Relaxed structures: F-43m GaSb(110) on R-3c AlF3(11-20)

4 cells of GaSb(110) on 3 of AlF3(11-20), with [1-10] along [1-102]; the film is strained by +2.1% and −3.9% in the plane and +1.1% along its normal. The learned potential PET-MAD placed the film on the substrate, for up to three pairs of terminations. DFT then relaxed up to 6 Å on each side of the interface, with the rest of the substrate held and the rest of the film rigid, and the same atoms of each slab alone.

The strained slab of F-43m GaSb(110) alone (44 Ga and 44 Sb atoms), relaxed in r2SCAN+rVV10:
88
Lattice="5.3924 6.9142 0 -9.5984 6.9142 0 0 0 35.84" pbc="T T F"
Sb -2.645 3.548 6.704
Sb -7.444 7.005 6.704
Sb 0.051 7.005 6.705
Sb -4.748 10.462 6.705
Ga -2.296 6.039 7.47
Ga -7.096 9.496 7.47
Ga 0.4 9.497 7.47
Ga -4.399 12.954 7.47
Ga -1.623 2.894 9.087
Ga -6.423 6.351 9.087
Ga 1.073 6.351 9.087
Ga -3.726 9.808 9.087
Sb 0.921 3.716 9.215
Sb -3.879 7.173 9.215
Sb 3.617 7.173 9.215
Sb -1.183 10.63 9.215
Sb -2.801 3.701 11.339
Sb -7.6 7.158 11.339
Sb -0.105 7.158 11.339
Sb -4.904 10.616 11.339
Ga 2.163 2.868 11.392
Ga -2.636 6.325 11.392
Ga 4.859 6.325 11.392
Ga 0.06 9.782 11.392
Ga -1.601 2.873 13.551
Sb 0.926 3.712 13.551
Ga -6.4 6.33 13.551
Ga 1.095 6.33 13.551
Sb -3.873 7.169 13.551
Sb 3.622 7.169 13.551
Ga -3.704 9.787 13.551
Sb -1.177 10.626 13.551
Ga 2.147 2.873 15.736
Sb -2.822 3.712 15.736
Ga -2.652 6.33 15.736
Ga 4.843 6.33 15.736
Sb -7.621 7.169 15.736
Sb -0.126 7.169 15.736
Ga 0.044 9.787 15.736
Sb -4.925 10.626 15.736
Ga -1.601 2.873 17.921
Sb 0.926 3.712 17.921
Ga -6.4 6.33 17.921
Ga 1.095 6.33 17.921
Sb -3.873 7.169 17.921
Sb 3.622 7.169 17.921
Ga -3.704 9.787 17.921
Sb -1.177 10.626 17.921
Ga 2.147 2.873 20.106
Sb -2.822 3.712 20.105
Ga -2.652 6.33 20.106
Ga 4.843 6.33 20.106
Sb -7.621 7.169 20.105
Sb -0.126 7.169 20.105
Ga 0.044 9.787 20.106
Sb -4.925 10.626 20.105
Ga -1.601 2.873 22.291
Sb 0.926 3.712 22.29
Ga -6.4 6.33 22.291
Ga 1.095 6.33 22.291
Sb -3.873 7.169 22.29
Sb 3.622 7.169 22.29
Ga -3.704 9.787 22.291
Sb -1.177 10.626 22.29
Ga 2.163 2.87 24.456
Sb -2.801 3.704 24.495
Ga -2.636 6.327 24.456
Ga 4.859 6.327 24.456
Sb -7.6 7.161 24.495
Sb -0.105 7.161 24.495
Ga 0.06 9.784 24.456
Sb -4.904 10.618 24.495
Sb 0.921 3.719 26.622
Sb -3.878 7.176 26.622
Sb 3.617 7.176 26.622
Sb -1.182 10.633 26.622
Ga -1.618 2.893 26.752
Ga 1.078 6.35 26.752
Ga -6.418 6.35 26.752
Ga -3.721 9.807 26.752
Ga -2.295 6.035 28.361
Ga -7.094 9.492 28.361
Ga 0.402 9.492 28.361
Ga -4.398 12.949 28.361
Sb -2.648 3.545 29.126
Sb -7.447 7.002 29.126
Sb 0.048 7.002 29.126
Sb -4.751 10.459 29.126
